Relaxed surfaces of AgGaSe2 (I-42d)

Miller indices refer to the conventional cell with roughly a = 6.0 Å, c = 10.9 Å. A slab's termination, or an adsorbate's site, needn't be the most stable one. Unless it was free, the lattice is the bulk crystal's, which may come from another functional.

A (211) slab (8 Ag, 8 Ga and 16 Se atoms), relaxed in r2SCAN with the first 14 atoms held:
32
Lattice="6.9492 0 0 -0.8676 10.9529 0 0 0 25.6667" pbc="T T F"
Se 5.514 3.001 10.625
Ga 6.082 9.3 11.121
Se 3.777 9.921 11.532
Ag 5.213 5.373 11.774
Se 2.739 6.195 12.271
Ag 4.344 1.447 12.428
Se 1.87 2.376 12.67
Ga 2.607 8.473 13.081
Se 0.303 9.201 13.239
Ga 1.738 4.547 13.735
Se 6.383 5.168 14.146
Ag 0.869 0.62 14.388
Se 5.345 1.442 14.885
Ag 6.082 7.647 15.042
Se 4.196 1.173 7.043
Ag 6.309 0.353 8.021
Ga 3.992 2.652 8.822
Se 1.934 3.828 8.915
Ag 2.902 10.71 9.231
Se 1.13 0.009 9.709
Se 5.862 7.294 9.878
Ag 1.009 6.019 10.353
Ga 0.899 2.316 10.454
Ga 4.84 3.681 15.099
Se 3.644 8.641 15.21
Se 2.77 4.409 15.911
Ag 2.047 6.99 16.385
Ga 3.326 10.749 16.424
Se 1.961 0.536 16.825
Ga -0.341 9.704 17.486
Se -0.096 7.426 17.619
Se 4.632 10.636 18.367
